Relaxed surfaces of Pb4Sn2Ta2O13 (Imm2)

Miller indices refer to the conventional cell with roughly a = 7.5 Å, b = 7.5 Å, c = 10.6 Å. A slab's termination, or an adsorbate's site, needn't be the most stable one. Unless it was free, the lattice is the bulk crystal's, which may come from another functional.

A (101) slab (52 O, 16 Pb, 8 Sn and 8 Ta atoms), relaxed in r2SCAN with the first 30 atoms held:
84
Lattice="7.5259 0 0 -0.1142 12.9686 0 0 0 27.2087" pbc="T T F"
Sn 3.749 0.002 11.736
Ta 1.834 3.253 11.74
Sn 5.607 3.253 11.736
Sn 7.455 6.486 11.736
Sn 1.787 9.737 11.736
Ta 5.54 9.737 11.74
Pb 7.502 0.014 11.766
Pb 3.682 6.498 11.766
O 0.024 2.667 12.136
O 1.42 5.109 12.136
O 3.73 9.152 12.136
O 5.126 11.594 12.136
O 5.954 5.199 12.205
O 2.134 11.684 12.205
O 2.378 2.942 13.604
O 6.083 9.427 13.604
O 3.799 0.457 13.762
O 5.24 2.979 13.762
O -0.021 6.942 13.762
O 1.42 9.463 13.762
Ta 3.72 2.175 14.82
Pb 5.549 5.431 14.817
Ta 7.425 8.66 14.82
Pb 1.729 11.915 14.817
Pb 7.39 2.17 14.873
Pb 1.767 5.5 14.873
Pb 3.57 8.654 14.873
Pb 5.473 11.985 14.873
O 7.454 4.342 15.594
O 3.634 10.827 15.594
O 6.618 4.457 7.305
O 3.674 9.07 7.642
O 2.19 11.689 7.625
O 5.237 11.657 7.899
O 1.71 5.35 8.065
Ta 3.575 10.748 8.488
Pb 1.995 0.749 8.684
Pb 1.796 7.593 8.666
Pb 5.407 7.814 8.65
Pb 7.263 10.749 8.679
Pb 5.511 0.864 8.767
Pb 3.562 4.307 8.754
Ta 0.023 4.539 8.808
O -0.104 12.874 9.525
O 3.747 6.572 9.557
O 7.231 6.188 9.707
O 3.606 12.581 9.734
O 1.446 3.397 9.787
O 6.204 3.54 9.832
O 5.133 9.866 9.825
O 2.317 10.047 9.815
O 5.287 1.273 11.239
O 2.257 1.34 11.328
O 3.694 3.888 11.261
O 1.465 7.752 11.265
O 7.401 10.339 11.292
O 5.956 7.83 11.413
O 2.278 1.326 15.879
O 5.147 1.382 15.936
O 3.628 3.875 15.914
O 1.389 7.785 16.03
O 6.037 7.848 15.966
O -0.007 10.232 15.952
O 7.475 1.772 17.44
O 5.858 12.095 17.372
Sn 1.874 1.162 17.831
O 5.182 5.661 17.846
Sn 3.691 4.253 17.883
O 2.28 5.746 17.91
Ta 1.712 7.634 17.871
Sn 5.612 7.638 17.923
O 3.627 8.128 17.86
Sn 7.349 10.778 17.882
O 1.291 12.15 17.883
Ta 5.632 1.062 18.129
Pb 7.379 4.188 18.144
Pb 3.659 10.997 18.145
O 3.724 0.495 18.332
O 5.176 2.995 18.402
O 1.32 9.441 18.404
O 2.19 3.04 18.489
O -0.031 7.05 18.452
O 5.9 9.544 18.531
O 6.317 0.583 19.668

A (100) slab (39 O, 12 Pb, 6 Sn and 6 Ta atoms), relaxed in r2SCAN:
63
Lattice="7.4685 0 0 0 10.6804 0 0 0 26.8604" pbc="T T F"
O 2.272 10.622 7.505
O 5.196 10.622 7.505
Pb 0 9.028 7.708
Ta 3.734 9.541 8.009
O 2.339 8.035 8.175
O 5.129 8.035 8.175
O 0 7.198 9.279
Pb 1.802 1.324 9.42
Pb 5.667 1.324 9.42
O 0 3.122 9.642
O 3.734 5.806 9.601
O 0 10.623 9.623
Sn 1.969 6.78 9.701
Sn 5.5 6.78 9.701
O 3.734 10.188 9.752
O 1.437 5.35 11.07
O 6.032 5.35 11.07
O 2.319 8.138 11.125
O 5.15 8.138 11.125
Ta 0 3.911 11.344
Pb 3.734 3.912 11.46
Ta 3.734 9.404 11.631
Pb 0 9.544 11.639
O 2.27 0.036 11.935
O 5.198 0.036 11.935
O 1.436 2.758 11.952
O 6.033 2.758 11.952
O 0 0.584 13.43
Sn 1.878 1.418 13.43
Sn 5.591 1.418 13.43
O 3.734 2.223 13.43
O 0 4.744 13.43
O 3.734 5.192 13.43
Pb 1.744 6.365 13.43
Pb 5.724 6.365 13.43
O 3.734 8.754 13.43
O 2.27 0.036 14.926
O 5.198 0.036 14.926
O 1.436 2.758 14.909
O 6.033 2.758 14.909
Ta 3.734 9.404 15.23
Pb 0 9.544 15.222
Pb 3.734 3.912 15.4
Ta 0 3.911 15.516
O 2.319 8.138 15.735
O 5.15 8.138 15.735
O 1.437 5.35 15.791
O 6.032 5.35 15.791
O 3.734 10.188 17.108
O 0 3.122 17.218
Sn 1.969 6.78 17.159
Sn 5.5 6.78 17.159
O 0 10.623 17.237
O 3.734 5.806 17.26
Pb 1.802 1.324 17.44
Pb 5.667 1.324 17.44
O 0 7.198 17.581
O 2.339 8.035 18.686
O 5.129 8.035 18.686
Ta 3.734 9.541 18.852
Pb 0 9.028 19.152
O 2.272 10.622 19.356
O 5.196 10.622 19.356

A (101) slab (52 O, 16 Pb, 8 Sn and 8 Ta atoms), relaxed in r2SCAN with the first 36 atoms held:
84
Lattice="7.5259 0 0 -0.1142 12.9686 0 0 0 27.0514" pbc="T T F"
Sn -0.018 2.155 11.579
Pb 3.734 2.167 11.609
Sn 1.84 5.406 11.579
Ta 5.593 5.406 11.583
Sn 3.688 8.639 11.579
Pb 7.44 8.651 11.609
Ta 1.773 11.89 11.583
Sn 5.546 11.89 11.579
O 1.473 0.778 11.979
O 6.007 0.868 12.048
O 3.783 4.82 11.979
O 5.179 7.262 11.979
O 2.187 7.352 12.048
O -0.037 11.305 11.979
O 6.136 5.095 13.447
O 2.316 11.58 13.447
O 0.032 2.61 13.604
O 1.473 5.132 13.604
O 3.737 9.095 13.604
O 5.179 11.616 13.604
Pb 5.602 1.099 14.66
Pb 1.82 1.169 14.715
Pb 3.622 4.323 14.715
Ta 7.478 4.328 14.663
Pb 1.782 7.584 14.66
Pb 5.526 7.653 14.715
Ta 3.658 10.813 14.663
Pb 7.328 10.807 14.715
O 7.506 0.011 15.436
O 3.686 6.495 15.436
O 6.083 3.506 15.736
O -0.047 5.948 15.736
O 2.263 9.99 15.736
O 3.659 12.432 15.736
O 1.421 3.489 15.772
O 5.127 9.973 15.772
O 3.289 5.482 7.213
O 6.451 0.88 7.292
O -0.085 11.149 7.633
O 5.447 7.421 7.703
Pb 5.516 9.623 8.468
Ta 7.194 12.797 8.521
Pb 6.01 2.958 8.555
Pb 2.115 3.633 8.603
Ta 3.988 6.483 8.558
Pb 7.413 6.488 8.622
Pb 1.731 9.939 8.602
Pb 3.73 0.004 8.716
O 3.918 2.202 9.259
O -0.035 8.669 9.299
O 3.492 8.141 9.473
O 5.747 12.203 9.534
O 1.403 12.266 9.534
O -0.004 1.576 9.584
O 5.252 5.489 9.551
O 2.418 5.621 9.627
O 1.506 3.456 10.967
O 6.062 3.506 11.026
O 7.445 6.054 10.971
O 5.196 9.923 10.973
O 2.194 10.023 10.976
O 3.627 12.521 10.996
O 2.204 1.311 17.11
O 3.707 3.984 17.132
O 5.912 7.797 17.104
O 7.413 10.467 17.126
O 5.153 1.368 17.503
O 1.333 7.852 17.509
Sn 5.595 3.343 17.692
Sn 7.38 6.467 17.688
Sn 1.774 9.826 17.693
Sn 3.56 12.95 17.689
Ta 1.81 3.243 17.913
Ta 5.517 9.728 17.912
Pb 3.608 6.441 17.994
Pb 7.316 12.93 17.993
O 7.461 2.727 18.205
O 1.371 5.186 18.163
O 3.642 9.212 18.203
O 5.078 11.671 18.162
O 5.894 5.248 18.316
O 2.074 11.731 18.316
O 2.699 2.769 19.357
O 6.408 9.252 19.354

A (011) slab (26 O, 8 Pb, 4 Sn and 4 Ta atoms), relaxed in r2SCAN with the first 16 atoms held:
42
Lattice="7.5301 0 0 3.7651 6.5163 0 0 0 27.1411" pbc="T T F"
O 3.765 3.859 11.412
O 7.53 4.302 11.722
Sn 3.765 2.125 12.472
Pb 5.632 5.405 12.493
Pb 9.429 5.405 12.493
Pb 7.53 2.178 12.577
O 3.765 0.359 13.521
O 2.215 2.964 13.571
O 5.315 2.964 13.571
O 7.53 2.639 15.116
O 6.064 5.099 15.12
O 8.996 5.099 15.12
Ta 1.881 3.248 15.541
Ta 5.649 3.248 15.541
Sn 7.53 6.496 15.54
Pb 7.53 0.096 15.554
O 1.286 0.573 7.731
O 5.378 2.938 8.907
O 2.417 2.994 8.958
O 3.892 0.601 9.106
Pb 7.45 4.262 9.237
Ta 1.925 1.106 9.273
O 10.05 5.796 9.437
Sn 3.881 4.26 9.465
Ta 5.678 1.099 9.564
O 7.565 1.752 9.899
O 5.397 5.55 9.935
O 2.28 1.207 11.434
O 5.322 1.234 11.39
O 3.77 3.687 15.846
O 2.244 1.302 16.068
O 5.355 1.3 16.056
O 8.99 3.604 17.422
O 5.817 3.474 17.543
O 7.562 6.059 17.556
O 0.171 0.02 17.857
Sn 7.423 4.289 18.517
Pb 2.157 1.076 18.574
Pb 5.934 1.274 18.653
Pb 4.122 4.501 18.846
O 7.54 2.57 19.514
O 6.018 5.322 19.599

A (013) slab (52 O, 16 Pb, 8 Sn and 8 Ta atoms), relaxed in r2SCAN with the first 39 atoms held:
84
Lattice="7.5301 0 0 3.7651 12.4105 0 0 0 29.3305" pbc="T T F"
O 7.53 5.448 12.13
O 7.53 1.363 12.239
Sn 7.53 3.417 12.197
Ta 5.646 9.621 12.208
Ta 9.414 9.621 12.208
Pb 3.765 3.411 12.314
O 3.765 5.681 12.619
O 7.53 9.864 12.716
O 5.231 11.44 12.754
O 9.829 11.44 12.754
O 1.55 3.604 13.566
O 5.98 3.604 13.566
Sn 7.53 0.037 13.808
Pb 5.664 6.259 13.833
Pb 9.397 6.259 13.833
Pb 3.765 0.132 13.877
O 5.231 8.901 13.964
O 9.829 8.901 13.964
O 1.55 0.983 14.816
O 5.98 0.983 14.816
O 3.765 2.56 14.75
O 3.765 11.117 15.344
Ta 1.884 2.88 15.421
Ta 5.646 2.88 15.421
Sn 3.765 9.086 15.411
O 3.765 7.032 15.453
Pb 7.53 9.079 15.528
O 7.53 11.349 15.832
O 7.53 3.122 15.929
O 2.299 4.698 15.967
O 5.231 4.698 15.967
O 5.315 9.273 16.78
O 9.745 9.273 16.78
Sn 3.765 5.706 17.022
Pb 5.632 11.928 17.047
Pb 9.429 11.928 17.047
Pb 7.53 5.801 17.091
O 2.299 2.159 17.178
O 5.231 2.159 17.178
Pb 7.53 1.302 7.42
O 1.849 2.264 8.202
O 5.681 2.264 8.202
O 7.53 4.102 8.285
Ta 1.8 3.956 9.041
Ta 5.73 3.956 9.041
O 3.765 4.274 8.982
Pb 3.765 10.103 9.254
O 7.53 0.047 9.39
O 6.004 5.895 9.481
O 9.056 5.895 9.481
O 5.668 10.517 10.385
O 9.392 10.517 10.385
Pb 3.765 6.869 10.55
Sn 7.53 6.679 10.578
Pb 1.847 0.366 10.699
Pb 5.684 0.366 10.699
O 1.5 3.33 10.754
O 6.03 3.33 10.754
O 6.084 7.839 11.413
O 8.976 7.839 11.413
O 3.765 9.131 11.615
O 7.53 8.211 17.902
O 2.178 6.597 18.022
O 5.352 6.597 18.022
O 3.765 4.471 18.632
Ta 5.625 8.495 18.639
Ta 9.435 8.495 18.639
Sn 3.765 2.393 18.743
Pb 7.53 2.267 18.877
O 3.765 0.364 18.964
O 7.53 4.587 18.975
O 3.765 8.633 18.979
O 6.005 10.425 19.023
O 9.055 10.425 19.023
O 2.101 2.76 19.902
O 5.43 2.76 19.902
Sn 7.53 11.127 20.032
Pb 1.97 4.99 20.189
Pb 5.56 4.99 20.189
O 6.115 8.007 20.383
O 8.945 8.007 20.383
Sn 7.53 8.276 21.787
O 7.53 10.307 21.789
O 7.53 6.863 22.98
